Relaxed structures from a DFT study of interstitial H in amorphous In-Zn oxide (In:Zn = 2:1)

They can include metastable forms and reference structures, such as a clean host or a free molecule. Learned potentials proposed many of the starting structures, and made any amorphous part.

A periodic cell (HIn48O96Zn24, charge +1), relaxed in r2SCAN:
169
Lattice="13.0532 0 0 0 13.0532 0 0 0 13.0532" pbc="T T T"
O 9.831 8.921 0.203
O 6.494 3.779 0.292
Zn 4.505 4.536 0.269
O 0.137 7.85 0.317
In 0.934 12.162 0.41
O 5.173 6.33 0.488
Zn 10.238 10.832 0.46
O 4.768 11.445 0.638
O 5.261 1.018 0.707
Zn 6.592 10.541 0.728
In 11.104 0.728 0.789
O 9.262 12.721 0.796
Zn 3.411 7.172 0.899
O 11.974 11.798 0.898
O 12.558 4.947 1.002
O 2.636 5.414 0.98
In 7.385 5.533 0.958
O 2.502 0.462 1.221
O 12.992 1.528 1.217
O 9.389 4.64 1.186
O 3.31 8.953 1.468
O 7.898 7.478 1.59
Zn 5.944 2.552 1.743
O 4.005 3.188 1.699
Zn 7.972 0.004 2.144
In 0.006 6.926 2.136
In 4.338 12.912 2.213
Zn 8.917 3.037 2.34
In 12.398 3.275 2.276
Zn 9.651 8.427 2.256
O 10.595 2.04 2.387
O 7.109 11.229 2.375
O 1.193 11.498 2.442
O 10.244 10.361 2.528
O 11.031 7.134 2.618
O 7.445 1.828 2.684
In 1.039 0.705 2.86
In 2.661 4.351 2.904
Zn 10.196 5.484 2.877
In 12.255 10.782 2.863
O 6.466 5.407 2.979
O 0.426 8.876 3.037
In 2.468 9.877 3.09
In 6.683 7.514 3.298
O 1.111 2.911 3.428
O 1.269 5.868 3.448
O 3.971 11.387 3.577
O 11.638 4.426 3.802
Zn 5.715 10.527 3.803
O 12.313 12.974 3.808
O 9.019 4.274 3.878
O 8.38 8.771 3.872
O 8.995 12.967 3.913
In 8.762 10.865 3.971
Zn 10.66 0.928 4.109
O 5.265 0.805 4.155
O 2.518 0.792 4.25
O 5.258 8.686 4.256
In 7.29 4.811 4.844
In 7.284 0.738 4.891
O 3.509 3.897 4.872
O 6.9 11.532 4.921
O 12.1 10.342 4.979
Zn 4.861 2.521 5.067
In 0.033 5.242 5.059
O 2.288 9.499 5.11
In 0.369 8.689 5.153
Zn 10.26 3.697 5.294
O 7.027 6.826 5.36
In 3.71 12.6 5.397
In 1.865 2.339 5.484
Zn 12.86 12.171 5.474
O 10.163 1.819 5.766
O 6.718 2.912 5.751
In 8.584 8.221 5.87
O 0.474 6.931 6.106
O 9.13 10.399 6.12
In 5.277 7.907 6.274
O 1.579 12.108 6.336
O 1.242 4.12 6.413
O 11.6 4.582 6.44
O 3.763 1.498 6.486
O 8.768 4.828 6.572
O 10.416 7.797 6.597
O 0.269 1.645 6.692
O 4.766 11.426 6.734
In 11.11 10.062 6.836
O 7.831 0.134 6.916
In 3.026 5.042 6.861
In 7.118 11.026 6.884
O 4.878 5.951 7.084
In 2.318 10.201 7.105
O 11.609 12.275 7.058
O 7.005 8.854 7.212
H 4.258 1.415 7.327
In 9.985 0.522 7.404
O 0.278 9.409 7.354
O 3.848 8.801 7.528
In 7.755 3.434 7.631
In 10.393 5.894 7.585
In 12.565 3.272 7.774
In 0.595 0.052 7.986
Zn 0.604 7.41 8.028
O 2.222 6.296 8.403
O 8.861 2.024 8.645
O 3.547 3.768 8.651
O 5.177 0.809 8.82
Zn 5.168 5.035 8.834
O 2.615 11.482 8.796
In 4.621 11.8 8.782
O 11.964 6.793 8.861
Zn 7.513 7.965 8.924
O 10.889 9.824 8.857
O 6.745 11.406 8.948
In 7.325 0.487 8.999
O 10.887 4.22 8.961
O 8.995 6.695 9.117
O 11.88 1.476 9.341
O 6.579 3.869 9.256
In 3.539 7.831 9.326
Zn 12.944 9.818 9.369
O 9.365 12.641 9.369
O 1.781 1.156 9.47
O 0.597 3.883 9.467
O 0.052 11.758 9.544
O 1.607 8.677 9.629
In 3.755 2.007 9.802
O 5.75 8.227 9.834
Zn 9.495 10.765 9.817
In 10.533 8.036 9.914
In 2.381 4.906 10.067
In 10.225 2.703 10.283
In 12.219 5.303 10.345
O 4.259 5.987 10.306
O 8.492 9.161 10.261
In 1.942 12.283 10.601
In 11.578 12.726 10.59
In 6.576 10.06 10.682
Zn 8.838 5.655 10.804
In 0.374 2.248 10.883
O 4.68 11.055 10.852
O 12.205 8.81 10.999
O 7.048 1.034 11.093
O 8.732 3.795 11.241
In 6.736 3.17 11.319
O 1.014 5.97 11.297
O 3.538 0.523 11.418
O 4.588 3.123 11.507
O 11.795 3.594 11.612
O 10.686 6.339 11.577
In 1.142 8.127 11.585
O 10.272 11.394 11.555
In 5.482 7.149 11.669
O 0.314 0.275 11.757
O 10.431 1.144 11.799
O 3.358 8.101 11.842
In 8.739 12.914 11.817
O 1.886 3.248 11.991
O 7.519 6.477 11.965
O 7.184 11.563 12.108
In 5.409 12.785 12.064
O 1.843 10.827 12.151
O 6.277 9.04 12.577
Zn 11.409 8.03 12.677
In 3.718 9.993 12.666
Zn 8.134 8.204 12.751
Zn 10.819 4.737 12.94
Zn 1.104 4.844 12.942
In 3.302 1.991 13.02

A periodic cell (HIn48O96Zn24, charge +1), relaxed in HSE06:
169
Lattice="13.0532 0 0 0 13.0532 0 0 0 13.0532" pbc="T T T"
O 9.848 8.925 0.212
O 6.495 3.794 0.269
Zn 4.507 4.556 0.294
O 0.143 7.815 0.307
In 0.92 12.192 0.415
O 5.182 6.344 0.472
Zn 10.24 10.838 0.466
O 4.77 11.442 0.615
O 5.253 1.002 0.701
Zn 6.587 10.562 0.727
In 11.08 0.725 0.801
O 9.246 12.72 0.784
In 7.392 5.534 0.95
Zn 3.423 7.2 0.883
O 11.966 11.811 0.907
O 12.564 4.914 1.007
O 2.64 5.431 1
O 2.498 0.474 1.23
O 12.966 1.505 1.241
O 9.387 4.631 1.179
O 3.301 8.986 1.476
O 7.914 7.461 1.602
Zn 5.948 2.549 1.704
O 3.996 3.192 1.679
Zn 7.965 0.005 2.145
In 0.009 6.949 2.143
In 4.329 12.885 2.169
In 12.397 3.261 2.283
Zn 9.676 8.426 2.259
O 10.588 2.027 2.395
Zn 8.912 3.034 2.353
O 7.083 11.228 2.406
O 1.166 11.522 2.437
O 11.044 7.119 2.618
O 10.238 10.373 2.552
O 7.432 1.826 2.67
In 1.021 0.702 2.864
In 2.647 4.351 2.894
Zn 10.216 5.459 2.862
In 12.239 10.807 2.885
O 6.499 5.401 2.98
O 0.407 8.904 3.039
In 2.437 9.911 3.062
In 6.71 7.493 3.304
O 1.112 2.913 3.413
O 1.253 5.868 3.432
O 3.958 11.414 3.556
O 11.65 4.406 3.808
O 12.298 12.968 3.823
O 9.035 4.268 3.89
O 8.391 8.761 3.88
Zn 5.668 10.511 3.854
O 8.945 12.947 3.936
In 8.719 10.851 3.959
Zn 10.628 0.908 4.116
O 5.257 0.803 4.185
O 2.458 0.805 4.277
O 5.291 8.646 4.264
O 3.501 3.909 4.849
In 7.316 4.798 4.843
In 7.249 0.698 4.913
In 0.024 5.268 5.044
O 12.104 10.351 5
O 6.858 11.486 5
Zn 4.865 2.544 5.081
O 2.283 9.566 5.074
In 0.4 8.735 5.16
Zn 10.273 3.683 5.305
O 7.062 6.804 5.359
In 3.689 12.654 5.368
In 1.834 2.359 5.482
Zn 12.847 12.184 5.501
O 10.164 1.807 5.776
O 6.723 2.925 5.758
In 8.607 8.198 5.858
O 0.416 6.965 6.065
O 9.166 10.384 6.104
In 5.312 7.874 6.267
O 1.249 4.153 6.383
O 11.605 4.608 6.433
O 1.525 12.156 6.403
O 3.743 1.544 6.475
O 8.774 4.815 6.594
O 10.402 7.794 6.638
O 0.258 1.693 6.724
O 4.493 11.38 6.724
In 3.051 5.024 6.838
In 11.136 10.065 6.845
O 7.832 0.123 6.92
In 7.26 10.988 6.923
O 4.895 5.922 7.065
In 2.416 10.273 7.057
O 11.572 12.293 7.082
O 7.041 8.832 7.2
H 4.218 1.447 7.319
In 9.965 0.537 7.42
O 0.34 9.42 7.357
O 3.844 8.735 7.466
In 7.751 3.432 7.637
In 10.392 5.883 7.59
In 12.584 3.327 7.761
In 0.527 0.09 8.013
Zn 0.614 7.415 7.988
O 2.231 6.281 8.351
O 8.85 2.017 8.64
O 3.539 3.762 8.654
O 5.164 0.801 8.806
Zn 5.157 5.027 8.837
In 4.602 11.805 8.766
O 10.907 4.196 8.95
O 11.985 6.76 8.853
Zn 7.533 7.977 8.938
O 10.919 9.823 8.851
O 2.636 11.375 8.882
O 6.696 11.393 8.898
In 7.303 0.479 8.998
O 9.027 6.706 9.134
O 6.571 3.858 9.245
In 3.547 7.825 9.272
O 11.883 1.445 9.38
Zn 13.016 9.824 9.359
O 9.288 12.632 9.383
O 1.79 1.149 9.47
O 0.604 3.88 9.462
O 0.054 11.77 9.563
O 1.632 8.615 9.658
In 3.759 2.004 9.807
O 5.748 8.237 9.837
Zn 9.541 10.767 9.83
In 10.578 8.029 9.868
In 2.373 4.931 10.018
O 8.488 9.193 10.239
In 10.233 2.695 10.281
In 12.217 5.287 10.343
O 4.242 6.018 10.287
In 1.949 12.297 10.598
In 11.617 12.737 10.646
In 6.58 10.068 10.684
Zn 8.854 5.663 10.824
In 0.388 2.255 10.877
O 4.71 11.064 10.857
O 12.225 8.781 10.977
O 7.042 1.033 11.084
O 8.725 3.786 11.199
In 6.736 3.165 11.305
O 1.019 5.931 11.289
O 3.548 0.525 11.415
O 4.598 3.103 11.49
O 11.798 3.584 11.593
O 10.705 6.325 11.573
In 1.149 8.065 11.583
O 10.296 11.416 11.555
In 5.481 7.172 11.665
O 0.329 0.297 11.767
O 10.422 1.147 11.814
In 8.743 12.916 11.796
O 3.353 8.103 11.902
O 1.883 3.218 12.011
O 7.516 6.48 11.967
In 5.412 12.783 12.049
O 7.192 11.576 12.099
O 1.854 10.886 12.172
O 6.312 9.044 12.572
Zn 11.415 8.027 12.652
In 3.692 10.01 12.661
Zn 8.142 8.199 12.769
Zn 10.842 4.736 12.946
In 3.309 1.986 13.014
Zn 1.123 4.826 12.951

A periodic cell (In48O96Zn24), relaxed in r2SCAN:
168
Lattice="13.0532 0 0 0 13.0532 0 0 0 13.0532" pbc="T T T"
O 6.3 3.849 0.187
O 9.846 8.904 0.218
O 0.14 7.809 0.324
In 0.937 12.23 0.369
Zn 10.263 10.818 0.461
O 4.768 11.46 0.494
O 5.221 1.026 0.601
O 5.177 6.54 0.626
Zn 6.571 10.597 0.696
In 11.087 0.722 0.82
Zn 4.54 4.773 0.782
O 9.249 12.702 0.836
In 7.452 5.456 0.914
Zn 3.346 7.297 0.914
O 11.992 11.806 0.888
O 12.574 4.941 1.017
O 2.44 0.573 1.119
O 2.611 5.523 1.113
O 12.959 1.555 1.226
O 9.417 4.587 1.177
O 3.281 9.087 1.423
O 7.97 7.375 1.602
Zn 5.887 2.535 1.674
O 3.943 3.183 1.699
In 4.198 12.855 1.988
Zn 7.916 0.023 2.157
In 0.017 6.92 2.161
In 12.363 3.283 2.304
Zn 9.675 8.414 2.259
O 10.572 2.029 2.421
Zn 8.895 3.002 2.356
O 7.068 11.248 2.383
O 1.22 11.559 2.422
O 10.268 10.359 2.521
O 7.388 1.842 2.593
O 11.04 7.115 2.637
In 12.287 10.79 2.845
In 1.053 0.757 2.858
O 6.414 5.347 2.908
Zn 10.163 5.48 2.882
In 2.62 4.313 3.009
O 0.458 8.889 3.015
In 2.491 9.955 3.089
In 6.646 7.486 3.22
O 1.046 2.928 3.494
O 1.227 5.854 3.503
O 3.999 11.509 3.529
O 11.585 4.433 3.824
O 8.361 8.758 3.817
O 12.292 12.99 3.769
O 8.964 4.268 3.865
Zn 5.678 10.58 3.861
In 8.744 10.849 3.92
O 8.955 12.967 3.92
Zn 10.636 0.92 4.138
O 2.584 0.889 4.188
O 5.267 8.701 4.216
O 5.354 0.923 4.552
In 7.221 4.79 4.819
O 12.165 10.319 4.948
In 7.328 0.672 5.046
O 3.511 3.958 4.955
O 6.924 11.456 5.018
In 0.001 5.21 5.097
In 0.431 8.656 5.137
O 2.373 9.401 5.064
Zn 10.214 3.712 5.305
O 7.012 6.812 5.272
Zn 12.829 12.19 5.431
Zn 4.83 2.566 5.527
In 3.751 12.798 5.453
In 1.883 2.317 5.581
O 10.105 1.824 5.779
In 8.639 8.12 5.781
O 6.715 3.039 5.931
O 9.244 10.306 6.03
O 0.546 6.904 6.122
O 1.559 12.116 6.219
In 5.288 7.971 6.251
O 1.2 4.107 6.457
O 11.588 4.538 6.467
O 8.818 4.907 6.54
O 10.473 7.758 6.54
O 4.502 11.302 6.629
O 0.204 1.602 6.681
O 3.547 1.579 6.771
In 2.954 5.145 6.838
In 11.193 10.027 6.813
In 7.417 10.929 6.928
O 7.993 0.034 6.975
In 2.428 10.266 6.985
O 11.629 12.242 7.035
O 4.826 6.065 7.055
O 7.102 8.778 7.178
O 0.344 9.414 7.32
In 10.133 0.606 7.505
In 10.437 5.9 7.594
O 3.916 8.857 7.609
In 7.846 3.554 7.694
In 12.558 3.231 7.797
In 0.658 13.035 7.925
Zn 0.633 7.442 8.041
O 3.573 3.894 8.529
O 2.212 6.314 8.476
O 8.83 2.04 8.676
O 2.585 11.566 8.719
In 4.654 11.595 8.687
Zn 5.169 5.134 8.775
O 10.919 9.792 8.834
O 11.993 6.801 8.87
Zn 7.535 7.91 8.918
O 6.811 11.273 8.899
In 7.398 0.406 9.011
O 5.297 0.532 8.968
O 10.873 4.237 8.999
In 3.735 1.884 9.078
O 9.025 6.667 9.125
O 11.733 1.476 9.237
O 6.684 4.142 9.266
O 1.731 1.178 9.407
In 3.535 7.82 9.356
Zn 12.969 9.825 9.359
O 9.423 12.622 9.396
O 0.613 3.868 9.469
O 0.023 11.769 9.532
O 1.612 8.723 9.66
Zn 9.554 10.739 9.845
In 10.542 8.019 9.929
O 5.797 8.161 9.853
In 2.454 4.819 10.127
In 10.195 2.718 10.325
In 12.254 5.3 10.346
O 8.546 9.128 10.25
O 4.272 5.97 10.353
In 1.923 12.274 10.558
In 11.557 12.757 10.574
In 6.622 10 10.683
Zn 8.805 5.607 10.781
O 4.689 10.93 10.755
In 0.423 2.275 10.896
O 4.56 2.796 11.037
O 12.19 8.808 11.015
O 7.116 1.041 11.089
In 6.621 3.171 11.21
O 8.668 3.764 11.284
O 1.039 5.969 11.299
O 3.437 0.36 11.44
O 11.818 3.575 11.606
O 10.695 6.308 11.588
In 1.123 8.124 11.584
O 10.281 11.398 11.58
O 0.28 0.327 11.713
In 5.483 7.13 11.713
O 10.432 1.145 11.828
O 3.353 8.097 11.845
In 5.386 12.822 11.848
In 8.738 12.915 11.861
O 1.929 3.364 11.961
O 7.52 6.447 11.984
O 7.157 11.577 12.05
O 1.759 10.813 12.123
O 6.35 9.031 12.591
In 3.666 10.035 12.566
Zn 11.411 7.995 12.685
In 3.409 2.05 12.764
Zn 8.148 8.17 12.791
Zn 10.861 4.735 12.94
Zn 1.148 4.909 12.983

A periodic cell (HIn48O96Zn24, charge -1), relaxed in r2SCAN:
169
Lattice="13.0532 0 0 0 13.0532 0 0 0 13.0532" pbc="T T T"
O 9.873 8.914 0.199
Zn 4.488 4.559 0.276
O 0.184 7.896 0.318
In 1.001 12.137 0.341
Zn 10.234 10.857 0.422
O 6.722 3.715 0.472
O 5.191 6.337 0.529
O 4.767 11.45 0.529
O 5.295 0.996 0.67
Zn 6.595 10.613 0.705
O 9.259 12.78 0.707
In 11.091 0.763 0.764
O 11.997 11.841 0.814
Zn 3.412 7.183 0.911
O 12.555 5.022 0.987
O 2.626 5.446 0.991
In 7.367 5.58 1.04
O 12.953 1.629 1.14
O 2.518 0.471 1.169
O 9.406 4.719 1.228
O 3.318 8.973 1.435
O 7.869 7.532 1.616
O 3.992 3.201 1.715
Zn 5.871 2.538 1.792
Zn 7.981 0.134 2.059
In 13.047 6.919 2.108
In 4.402 12.82 2.146
In 12.334 3.353 2.216
Zn 9.65 8.45 2.237
Zn 8.855 3.107 2.327
O 7.132 11.435 2.271
O 10.538 2.079 2.35
O 1.161 11.514 2.383
O 10.212 10.411 2.473
In 1.005 0.773 2.73
O 7.405 1.872 2.749
O 11.044 7.203 2.701
In 12.226 10.812 2.813
In 2.657 4.384 2.901
Zn 10.206 5.537 2.884
O 6.431 5.49 3.043
O 0.412 8.894 2.992
In 2.423 9.902 3.035
O 1.059 2.994 3.381
In 6.647 7.578 3.361
O 1.278 5.928 3.458
O 3.874 11.42 3.58
O 12.267 13.008 3.71
O 11.628 4.464 3.793
O 8.355 8.802 3.845
In 8.583 10.9 3.809
O 9.012 4.33 3.89
O 8.93 12.98 3.906
Zn 10.6 0.938 4.062
O 2.384 0.865 4.18
O 5.188 0.807 4.252
O 5.193 8.597 4.47
Zn 5.228 10.508 4.663
In 7.238 0.792 4.868
O 3.49 3.978 4.89
In 7.281 4.807 4.879
O 12.155 10.368 4.931
In 0.035 5.272 5.043
O 6.854 11.442 5.028
In 0.358 8.66 5.1
O 2.285 9.44 5.059
Zn 4.792 2.544 5.189
Zn 10.228 3.702 5.303
In 1.768 2.393 5.434
O 7.12 6.826 5.398
Zn 12.812 12.236 5.386
In 3.528 12.789 5.409
O 10.155 1.826 5.722
O 6.676 2.921 5.656
In 8.696 8.204 5.804
O 9.294 10.369 5.987
O 0.522 6.94 6.115
O 1.464 12.162 6.324
O 1.235 4.164 6.434
O 11.589 4.611 6.404
In 5.403 7.843 6.444
O 3.523 1.616 6.547
O 10.509 7.742 6.529
O 4.386 11.25 6.457
O 0.154 1.697 6.632
O 8.731 4.728 6.664
In 11.211 10.051 6.815
O 7.9 0.146 6.89
In 3.083 5.012 6.889
In 7.552 11.029 6.92
In 2.312 10.238 6.991
O 11.556 12.298 7.028
O 4.963 5.914 7.169
O 7.173 8.85 7.211
O 0.284 9.422 7.316
In 9.999 0.621 7.431
In 10.398 5.87 7.586
In 12.61 3.346 7.748
O 4.006 8.922 7.691
In 7.628 3.41 7.755
In 0.39 0.076 7.947
Zn 0.66 7.362 8.041
H 6.296 2.259 8.216
O 2.29 6.224 8.434
O 3.714 3.753 8.645
In 4.678 11.265 8.605
In 3.66 1.674 8.655
O 8.962 2.057 8.68
O 2.652 11.366 8.746
O 10.877 9.77 8.821
O 6.787 11.225 8.844
In 7.223 0.518 8.931
Zn 5.283 5.058 8.945
O 12.003 6.774 8.853
Zn 7.59 7.979 8.93
O 5.113 0.277 8.956
O 10.986 4.213 8.956
O 9.043 6.693 9.084
O 1.751 1.092 9.293
O 11.917 1.38 9.317
Zn 12.971 9.792 9.349
O 0.694 3.852 9.449
In 3.533 7.775 9.368
O 9.189 12.605 9.38
O 0.076 11.721 9.532
O 6.951 4.423 9.595
O 1.582 8.597 9.584
O 5.836 8.163 9.846
Zn 9.537 10.75 9.799
In 10.57 7.984 9.959
In 2.528 4.729 10.199
In 10.289 2.696 10.261
O 8.565 9.123 10.315
In 12.302 5.305 10.359
O 4.276 5.977 10.356
Zn 8.487 5.516 10.541
In 2.05 12.281 10.498
In 6.645 10.02 10.7
In 11.683 12.687 10.675
In 0.44 2.241 10.847
O 4.696 10.903 10.795
O 7.048 1.127 11.047
O 12.235 8.84 10.995
O 1.097 5.953 11.282
O 3.51 0.521 11.378
O 8.913 3.814 11.408
In 6.779 3.22 11.481
O 10.293 11.39 11.525
O 11.851 3.58 11.59
O 10.792 6.376 11.566
In 1.154 8.107 11.566
O 0.422 0.288 11.707
O 4.655 3.383 11.748
In 5.523 7.136 11.698
In 8.744 12.949 11.7
O 10.487 1.129 11.751
O 3.379 8.082 11.8
In 5.369 12.805 11.886
O 1.907 3.295 11.96
O 7.546 6.447 11.989
O 7.167 11.622 12.013
O 1.857 10.797 12.064
O 6.342 9.046 12.6
In 3.736 9.978 12.598
Zn 10.516 4.691 12.707
Zn 11.447 7.997 12.674
Zn 8.185 8.175 12.741
In 3.379 1.995 12.903
Zn 1.082 4.855 12.95

A periodic cell (HIn48O96Zn24, charge -1), relaxed in HSE06:
169
Lattice="13.0532 0 0 0 13.0532 0 0 0 13.0532" pbc="T T T"
O 9.882 8.918 0.203
Zn 4.46 4.572 0.28
O 0.193 7.873 0.311
In 0.989 12.164 0.348
Zn 10.24 10.862 0.428
O 6.783 3.698 0.476
O 5.205 6.335 0.506
O 4.769 11.436 0.527
O 5.282 0.973 0.685
Zn 6.595 10.609 0.693
O 9.259 12.783 0.691
In 11.08 0.767 0.76
O 11.996 11.858 0.822
Zn 3.431 7.209 0.891
O 12.621 5.006 1.03
O 2.643 5.46 1.006
In 7.353 5.583 1.039
O 2.511 0.484 1.18
O 12.942 1.605 1.17
O 9.398 4.718 1.216
O 3.308 8.999 1.447
O 7.876 7.521 1.626
O 3.987 3.204 1.709
Zn 5.878 2.532 1.763
Zn 7.988 0.11 2.062
In 0.01 6.92 2.107
In 4.364 12.799 2.116
In 12.35 3.342 2.218
Zn 9.676 8.448 2.242
O 10.539 2.076 2.339
Zn 8.848 3.103 2.326
O 7.166 11.4 2.264
O 1.148 11.524 2.378
O 10.225 10.414 2.495
In 0.997 0.763 2.746
O 7.399 1.851 2.75
O 11.065 7.185 2.685
In 12.224 10.831 2.833
In 2.651 4.383 2.899
Zn 10.234 5.511 2.852
O 6.455 5.497 3.049
O 0.405 8.91 2.996
In 2.406 9.921 3.026
O 1.076 2.984 3.378
In 6.677 7.569 3.374
O 1.284 5.93 3.46
O 3.867 11.438 3.573
O 12.269 12.992 3.734
O 11.645 4.441 3.796
In 8.575 10.886 3.813
O 9.025 4.327 3.888
O 8.377 8.792 3.858
O 8.911 12.963 3.922
Zn 10.588 0.924 4.045
O 2.327 0.836 4.228
O 5.181 0.811 4.292
O 5.222 8.585 4.469
Zn 5.204 10.501 4.662
In 7.224 0.792 4.858
O 3.489 3.988 4.884
In 7.308 4.805 4.876
In 0.031 5.289 5.029
O 12.151 10.368 4.956
O 6.845 11.415 5.029
In 0.372 8.688 5.096
O 2.274 9.493 5.051
Zn 4.797 2.561 5.201
Zn 10.245 3.696 5.298
In 1.755 2.399 5.437
O 7.135 6.813 5.404
Zn 12.815 12.232 5.421
In 3.539 12.809 5.414
O 6.685 2.938 5.65
O 10.168 1.818 5.709
In 8.685 8.211 5.815
O 9.285 10.37 6.014
O 0.469 6.966 6.085
O 1.238 4.184 6.406
O 11.591 4.637 6.398
In 5.404 7.828 6.43
O 1.448 12.177 6.387
O 3.508 1.638 6.543
O 4.358 11.27 6.472
O 10.476 7.748 6.56
O 0.164 1.728 6.674
O 8.736 4.721 6.676
In 11.206 10.043 6.826
O 7.881 0.142 6.88
In 3.091 5.006 6.872
In 7.533 11.024 6.914
In 2.316 10.257 6.997
O 11.535 12.311 7.055
O 4.949 5.917 7.17
O 7.158 8.843 7.199
O 0.3 9.42 7.331
In 9.962 0.607 7.39
In 10.391 5.87 7.585
O 3.978 8.878 7.635
In 12.625 3.394 7.731
In 7.651 3.399 7.759
In 0.36 0.102 7.979
Zn 0.644 7.363 8.018
H 6.323 2.249 8.198
O 2.279 6.215 8.4
In 3.646 1.689 8.634
O 3.698 3.757 8.641
In 4.671 11.315 8.62
O 8.992 2.044 8.659
O 10.891 9.767 8.825
O 6.754 11.219 8.821
O 2.665 11.305 8.796
O 5.108 0.313 8.932
In 7.22 0.517 8.931
O 10.997 4.2 8.943
O 11.999 6.754 8.852
Zn 7.589 8.003 8.926
Zn 5.267 5.054 8.952
O 9.045 6.702 9.081
O 1.771 1.083 9.298
In 3.531 7.766 9.318
O 11.952 1.368 9.377
O 0.687 3.854 9.442
Zn 12.996 9.799 9.361
O 9.132 12.6 9.393
O 6.936 4.401 9.588
O 1.603 8.567 9.607
O 0.087 11.733 9.554
O 5.821 8.17 9.845
Zn 9.558 10.755 9.804
In 10.581 7.978 9.938
In 10.309 2.677 10.241
In 2.498 4.757 10.157
O 4.247 5.997 10.345
O 8.556 9.142 10.294
In 12.282 5.296 10.362
Zn 8.45 5.518 10.516
In 2.06 12.297 10.504
In 6.641 10.025 10.697
In 11.717 12.698 10.716
In 0.446 2.254 10.843
O 4.712 10.914 10.808
O 7.051 1.128 11.045
O 12.245 8.809 10.981
O 1.082 5.931 11.271
O 3.527 0.51 11.399
O 8.92 3.808 11.363
In 6.787 3.209 11.49
O 10.316 11.409 11.517
O 11.844 3.581 11.58
O 10.787 6.376 11.55
In 1.154 8.06 11.561
O 0.439 0.313 11.72
In 5.519 7.151 11.688
In 8.75 12.945 11.683
O 10.479 1.133 11.756
O 4.687 3.373 11.783
O 1.925 3.29 11.941
O 3.37 8.082 11.857
In 5.377 12.796 11.902
O 7.534 6.442 11.982
O 7.171 11.629 12.001
O 1.867 10.852 12.081
Zn 10.424 4.669 12.642
O 6.367 9.04 12.584
In 3.709 9.991 12.599
Zn 11.452 7.986 12.665
Zn 8.191 8.161 12.754
In 3.389 1.996 12.896
Zn 1.11 4.848 12.951
